Relaxed surfaces of Cu4Ag3 (I4/mmm)

Miller indices refer to the conventional cell with roughly a = 2.8 Å, c = 25.6 Å. A slab's termination, or an adsorbate's site, needn't be the most stable one. Unless it was free, the lattice is the bulk crystal's, which may come from another functional.

A (001) slab with Ag3 beyond the crystal's formula (6 Ag and 4 Cu atoms), relaxed in r2SCAN:
10
Lattice="2.8484 0 0 0 2.8484 0 0 0 30.6675" pbc="T T F"
Ag 0 0 7.245
Ag 1.424 1.424 9.307
Ag 0 0 11.418
Cu 1.424 1.424 13.21
Cu 0 0 14.624
Cu 1.424 1.424 16.043
Cu 0 0 17.458
Ag 1.424 1.424 19.25
Ag 0 0 21.361
Ag 1.424 1.424 23.422

A (001) slab with Ag5 beyond the crystal's formula (8 Ag and 4 Cu atoms), relaxed in r2SCAN:
12
Lattice="2.8484 0 0 0 2.8484 0 0 0 34.244" pbc="T T F"
Ag 0 0 6.918
Ag 1.424 1.424 8.98
Ag 0 0 11.092
Ag 1.424 1.424 13.21
Cu 0 0 14.999
Cu 1.424 1.424 16.412
Cu 0 0 17.832
Cu 1.424 1.424 19.245
Ag 0 0 21.034
Ag 1.424 1.424 23.152
Ag 0 0 25.264
Ag 1.424 1.424 27.326

A (001) slab with Ag beyond the crystal's formula (4 Ag and 4 Cu atoms), relaxed in r2SCAN:
8
Lattice="2.8484 0 0 0 2.8484 0 0 0 26.4477" pbc="T T F"
Ag 0 0 7.23
Ag 1.424 1.424 9.303
Cu 0 0 11.094
Cu 1.424 1.424 12.515
Cu 0 0 13.933
Cu 1.424 1.424 15.354
Ag 0 0 17.145
Ag 1.424 1.424 19.217

A (001) slab with Ag2Cu2 beyond the crystal's formula (5 Ag and 6 Cu atoms), relaxed in r2SCAN:
11
Lattice="2.8484 0 0 0 2.8484 0 0 0 30.6992" pbc="T T F"
Ag 0 0 6.848
Cu 1.424 1.424 8.604
Cu 0 0 10.039
Cu 1.424 1.424 11.441
Ag 0 0 13.233
Ag 1.424 1.424 15.35
Ag 0 0 17.466
Cu 1.424 1.424 19.258
Cu 0 0 20.66
Cu 1.424 1.424 22.095
Ag 0 0 23.851

A (001) slab with Ag2Cu4 beyond the crystal's formula (5 Ag and 8 Cu atoms), relaxed in r2SCAN:
13
Lattice="2.8484 0 0 0 2.8484 0 0 0 34.2757" pbc="T T F"
Ag 0 0 7.218
Cu 1.424 1.424 8.971
Cu 0 0 10.405
Cu 1.424 1.424 11.814
Cu 0 0 13.236
Ag 1.424 1.424 15.027
Ag 0 0 17.138
Ag 1.424 1.424 19.249
Cu 0 0 21.04
Cu 1.424 1.424 22.462
Cu 0 0 23.871
Cu 1.424 1.424 25.305
Ag 0 0 27.058
